Relaxed crystal structures

CdZnGe2P4 (I-4), relaxed in HSE06:
{"group": "I-4", "cell": {"a": 5.612, "c": 10.813}, "sites": [["Cd", "2a", 0, 0, 0], ["Zn", "2c", 0, 0.5, 0.25], ["Ge", "2b", 0, 0, 0.5], ["Ge", "2d", 0, 0.5, 0.75], ["P", "8g", 0.2292, 0.239, 0.6299]]}

MgHg2CdTe4 (I-42m), relaxed in HSE06:
{"group": "I-42m", "cell": {"a": 6.545, "c": 13.043}, "sites": [["Mg", "2a", 0, 0, 0], ["Hg", "4d", 0, 0.5, 0.25], ["Cd", "2b", 0, 0, 0.5], ["Te", "8i", 0.2473, 0.2473, 0.1235]]}

MgHg2CdTe4 (I-4), relaxed in HSE06:
{"group": "I-4", "cell": {"a": 6.533, "c": 13.093}, "sites": [["Cd", "2a", 0, 0, 0], ["Mg", "2c", 0, 0.5, 0.25], ["Hg", "2b", 0, 0, 0.5], ["Hg", "2d", 0, 0.5, 0.75], ["Te", "8g", 0.2529, 0.2473, 0.6262]]}

CuCdAlTe3 (Cm), relaxed in HSE06:
{"group": "Cm", "cell": {"a": 14.556, "b": 4.376, "c": 6.26, "beta": 115.34}, "sites": [["Cu", "2a", 0, 0, 0], ["Cd", "2a", 0.3322, 0, 0.3172], ["Al", "2a", 0.6596, 0, 0.633], ["Te", "2a", 0.1527, 0, 0.8775], ["Te", "2a", 0.5047, 0, 0.224], ["Te", "2a", 0.8329, 0, 0.6023]]}

CuCdAlTe3 (C2221), relaxed in HSE06:
{"group": "C222_1", "cell": {"a": 18.678, "b": 6.228, "c": 6.2}, "sites": [["Cd", "4a", 0.7475, 0, 0], ["Cu", "4a", 0.078, 0, 0], ["Al", "4a", 0.4215, 0, 0], ["Te", "4b", 0, 0.7526, 0.25], ["Te", "8c", 0.8444, 0.2455, 0.247]]}

Cd2Si2As3P (C2), relaxed in HSE06:
{"group": "C2", "cell": {"a": 12.253, "b": 5.88, "c": 5.841, "beta": 117.88}, "sites": [["Cd", "4c", 0.1214, 0, 0.8632], ["Si", "4c", 0.1228, 0.513, 0.3781], ["As", "2a", 0, 0.3007, 0], ["As", "4c", 0.2497, 0.7607, 0.2895], ["P", "2b", 0, 0.7114, 0.5]]}

AgCdAlTe3 (C2221), relaxed in HSE06:
{"group": "C222_1", "cell": {"a": 18.64, "b": 6.519, "c": 6.369}, "sites": [["Cd", "4a", 0.7453, 0, 0], ["Ag", "4a", 0.0812, 0, 0], ["Al", "4a", 0.4204, 0, 0], ["Te", "4b", 0, 0.7295, 0.25], ["Te", "8c", 0.8399, 0.2568, 0.2301]]}
